Relaxed structures from a DFT study of the aqueous equilibrium C3H4N2 ⇌ C3H3N2⁻ + H⁺; ligand, in any protonation state: pyrazole

They can include metastable forms and fragments. Learned potentials proposed many of the starting structures.

A dissolved species (3 C, 4 H and 2 N atoms, singlet), relaxed in B3LYP-D4 in a continuum of water:
9
pbc="F F F"
C -0.825 0.143 -0.908
C -0.653 -0.77 0.16
C 0.5 -0.338 0.8
N 0.933 0.751 0.118
N 0.144 1.063 -0.925
H -1.613 0.167 -1.661
H -1.278 -1.619 0.425
H 1.037 -0.712 1.67
H 1.756 1.314 0.321

A dissolved species with 12 outer waters (3 C, 28 H, 2 N and 12 O atoms, singlet), relaxed in B3LYP-D4 in a continuum of water:
45
pbc="F F F"
C -4.133 -1.192 1.155
C -4.402 -2.273 2.016
C -3.148 -2.809 2.3
N -2.237 -2.066 1.64
N -2.815 -1.077 0.931
H -4.827 -0.492 0.69
H -5.367 -2.617 2.379
H -2.846 -3.654 2.916
H -1.205 -2.207 1.599
O 2.093 -0.398 2.181
H 2.238 -0.268 3.131
H 1.68 0.447 1.851
O -1.717 1.493 0.82
H -2.351 2.07 1.272
H -2.097 0.575 0.869
O 4.267 -0.466 0.442
H 4.393 0.5 0.299
H 3.56 -0.506 1.126
O 1.887 1.816 -1.594
H 2.184 0.876 -1.776
H 2.103 2.327 -2.389
O 1.005 1.846 1.157
H 1.307 1.922 0.231
H 0.03 1.724 1.092
O -1.692 -0.997 -1.744
H -2.109 -0.995 -0.853
H -1.401 -0.064 -1.872
O 0.505 -2.522 1.385
H 1.066 -1.774 1.696
H 0.596 -2.521 0.404
O 2.737 -0.699 -1.865
H 3.293 -0.733 -1.049
H 1.99 -1.322 -1.706
O -0.914 1.677 -1.811
H -1.235 1.75 -0.882
H 0.067 1.728 -1.742
O 0.589 -2.379 -1.389
H 0.55 -3.202 -1.899
H -0.268 -1.902 -1.571
O 4.304 2.284 -0.125
H 3.444 2.247 -0.596
H 4.131 2.814 0.668
O -1.926 3.618 -3.481
H -1.555 2.95 -2.856
H -1.771 4.471 -3.049

A dissolved species with 12 outer waters (3 C, 28 H, 2 N and 12 O atoms, singlet), relaxed in B3LYP-D4 in a continuum of water:
45
pbc="F F F"
C -2.038 -3.316 0.118
C -1.255 -4.188 0.898
C -0.222 -3.391 1.382
N -0.42 -2.147 0.896
N -1.523 -2.078 0.125
H -2.947 -3.524 -0.446
H -1.416 -5.248 1.083
H 0.627 -3.615 2.025
H 0.155 -1.296 1.059
O -1.507 -0.161 -1.876
H -1.551 -0.887 -1.193
H -1.538 -0.597 -2.74
O -3.138 1.8 -0.89
H -3.958 1.963 -1.379
H -2.646 1.112 -1.401
O -0.826 3.655 2.411
H -0.886 2.69 2.643
H -1.568 4.073 2.873
O -1.077 3.606 -0.341
H -1.025 3.661 0.644
H -1.891 3.088 -0.525
O -3.05 0.109 1.35
H -2.632 -0.653 0.896
H -3.182 0.765 0.63
O -0.926 0.978 2.907
H -1.694 0.668 2.367
H -0.137 0.652 2.423
O 3.462 -1.16 0.547
H 3.986 -0.482 0.055
H 3.023 -1.694 -0.152
O 1.17 0.161 1.251
H 2.044 -0.274 1.082
H 0.976 0.679 0.431
O 2.854 1.906 -2.398
H 2.778 1.481 -3.266
H 1.978 1.756 -1.957
O 0.534 1.511 -1.048
H 0.018 2.321 -0.799
H -0.136 0.899 -1.431
O 4.808 0.839 -0.804
H 5.525 0.523 -1.375
H 4.131 1.215 -1.423
O 2.047 -2.616 -1.411
H 1.919 -2.048 -2.187
H 1.154 -2.735 -1.051

A dissolved species with 12 outer waters (3 C, 28 H, 2 N and 12 O atoms, singlet), relaxed in B3LYP-D4 in a continuum of water:
45
pbc="F F F"
C -1.041 -4.165 1.173
C -0.202 -4.977 1.961
C 1.008 -4.291 2
N 0.85 -3.164 1.276
N -0.391 -3.067 0.762
H -2.08 -4.323 0.885
H -0.441 -5.926 2.435
H 1.956 -4.52 2.485
H 1.547 -2.416 1.084
O 0.745 3.345 2.543
H 1.381 3.407 3.271
H 1.051 4.011 1.875
O 2.076 -1.002 -2.091
H 2.618 -1.314 -2.83
H 1.224 -1.516 -2.127
O -3.635 1.614 -3.017
H -3.961 2.365 -2.495
H -3.409 1.999 -3.879
O 0.812 0.968 1.196
H 0.762 1.791 1.741
H -0.069 0.524 1.23
O -0.358 -2.189 -1.98
H -0.887 -1.359 -1.991
H -0.413 -2.498 -1.047
O -1.529 -0.469 0.888
H -1.649 -0.183 -0.05
H -1.156 -1.382 0.823
O -1.554 0.3 -1.756
H -2.26 0.802 -2.224
H -0.74 0.854 -1.765
O 2.182 3.885 -1.692
H 1.825 4.336 -2.471
H 1.74 2.996 -1.681
O 1.561 5.149 0.655
H 0.858 5.788 0.463
H 1.757 4.714 -0.215
O 2.613 -1.057 0.652
H 2.058 -0.292 0.925
H 2.547 -1.061 -0.328
O 0.952 1.472 -1.482
H 0.929 1.343 -0.499
H 1.447 0.688 -1.812
O -3.926 -0.525 2.234
H -3.744 -0.159 3.112
H -3.056 -0.496 1.765

A dissolved species (3 C, 3 H and 2 N atoms, charge -1, singlet), relaxed in B3LYP-D4 in a continuum of water:
8
pbc="F F F"
C 0.913 0.235 -0.572
C -0.366 0.666 -0.184
C -0.826 -0.393 0.616
N 0.107 -1.369 0.692
N 1.185 -0.979 -0.044
H 1.646 0.742 -1.206
H -0.878 1.594 -0.44
H -1.781 -0.496 1.137

A dissolved species with 12 outer waters (3 C, 27 H, 2 N and 12 O atoms, charge -1, singlet), relaxed in B3LYP-D4 in a continuum of water:
44
pbc="F F F"
C 1.054 3.408 0.003
C -0.151 4.106 0.165
C -1.109 3.087 0.268
N -0.514 1.88 0.17
N 0.825 2.078 0.011
H 2.068 3.793 -0.114
H -0.307 5.183 0.201
H -2.189 3.161 0.403
O -3.164 -1.452 -0.346
H -2.689 -0.849 -0.973
H -2.718 -2.325 -0.453
O -5.856 -1.615 -0.852
H -4.88 -1.563 -0.703
H -5.949 -1.836 -1.79
O 0.5 -1.456 -2.215
H 1.216 -0.798 -2.049
H 0.411 -1.892 -1.338
O 4.445 2.052 -2.085
H 5.027 1.564 -2.686
H 3.74 1.404 -1.836
O -1.215 -0.419 1.431
H -0.988 0.431 0.936
H -2.021 -0.767 0.994
O -1.661 0.25 -1.903
H -1.293 0.828 -1.191
H -0.915 -0.365 -2.106
O 2.43 0.34 -1.334
H 1.827 0.963 -0.815
H 2.772 -0.283 -0.658
O 2.964 -1.388 0.845
H 3.777 -1.784 1.192
H 2.739 -0.629 1.452
O 2.147 0.776 2.213
H 1.419 0.502 2.818
H 1.699 1.226 1.456
O -1.74 -3.853 -0.524
H -0.88 -3.485 -0.223
H -1.59 -4.118 -1.444
O 0.41 -2.403 0.442
H -0.111 -1.66 0.839
H 1.352 -2.19 0.626
O 0.049 -0.151 3.802
H -0.55 -0.278 3.025
H -0.381 0.526 4.345

A dissolved species with 12 outer waters (3 C, 27 H, 2 N and 12 O atoms, charge -1, singlet), relaxed in B3LYP-D4 in a continuum of water:
44
pbc="F F F"
C 0.684 3.192 -0.166
C -0.574 3.777 -0.377
C -1.467 2.824 0.136
N -0.789 1.758 0.605
N 0.541 1.983 0.416
H 1.676 3.573 -0.414
H -0.801 4.745 -0.821
H -2.557 2.853 0.185
O -1.869 -0.675 -0.187
H -1.105 -1.27 -0.373
H -1.456 0.17 0.148
O 0.193 1.6 -3.078
H 0.847 1.058 -2.582
H 0.009 2.342 -2.476
O 0.258 -3.255 1.596
H 0.298 -2.954 0.656
H 0.923 -3.957 1.662
O 0.869 -1.115 3.287
H 0.06 -0.548 3.25
H 0.672 -1.87 2.685
O 4.081 -0.251 0.124
H 3.556 0.123 0.884
H 4.793 0.388 -0.029
O -2.019 -0.098 -2.923
H -2.079 -0.252 -1.952
H -1.269 0.536 -3.016
O 0.319 -2.234 -0.934
H -0.043 -2.46 -1.823
H 0.879 -1.427 -1.073
O -1.359 0.512 3.063
H -1.181 0.953 2.189
H -2.019 -0.182 2.847
O 2.46 0.776 2.036
H 1.771 1.221 1.465
H 1.961 0.056 2.492
O 1.704 0.073 -1.268
H 1.312 0.692 -0.595
H 2.632 -0.048 -0.959
O -3.043 -1.559 2.107
H -2.619 -2.395 2.353
H -2.646 -1.323 1.228
O -0.808 -2.502 -3.456
H -1.491 -3.181 -3.562
H -1.304 -1.65 -3.348

A dissolved species with 12 outer waters (3 C, 27 H, 2 N and 12 O atoms, charge -1, singlet), relaxed in B3LYP-D4 in a continuum of water:
44
pbc="F F F"
C -0.411 3.11 -0.704
C -1.69 3.456 -1.16
C -2.381 2.236 -1.154
N -1.569 1.245 -0.73
N -0.353 1.787 -0.445
H 0.462 3.744 -0.541
H -2.06 4.438 -1.448
H -3.412 2.022 -1.441
O 1.461 -1.206 -2.924
H 1.331 -2.102 -2.546
H 0.537 -0.881 -3.062
O 0.033 -0.894 3.252
H 0.155 0.051 2.974
H 0.28 -1.401 2.447
O 2.885 2.583 2.56
H 3.326 2.163 1.777
H 3.32 2.192 3.332
O 3.933 1.453 0.302
H 3.163 0.91 -0.023
H 4.64 0.813 0.476
O -2.683 -1.111 2.932
H -3.087 -0.276 3.214
H -1.718 -1.012 3.139
O -1.2 -0.436 -3.098
H -1.334 0.126 -2.302
H -1.539 -1.319 -2.818
O -2.103 -1.247 0.198
H -2.43 -1.168 1.122
H -1.943 -0.305 -0.135
O 0.262 1.685 2.385
H 0.07 1.671 1.419
H 1.19 2.012 2.454
O -1.984 -2.898 -2.006
H -1.084 -3.276 -1.908
H -2.132 -2.416 -1.16
O 0.479 -2.048 0.702
H 0.995 -1.282 0.345
H -0.461 -1.8 0.506
O 1.747 0.088 -0.471
H 0.976 0.747 -0.458
H 1.739 -0.305 -1.376
O 0.728 -3.572 -1.547
H 1.146 -4.438 -1.423
H 0.715 -3.141 -0.654
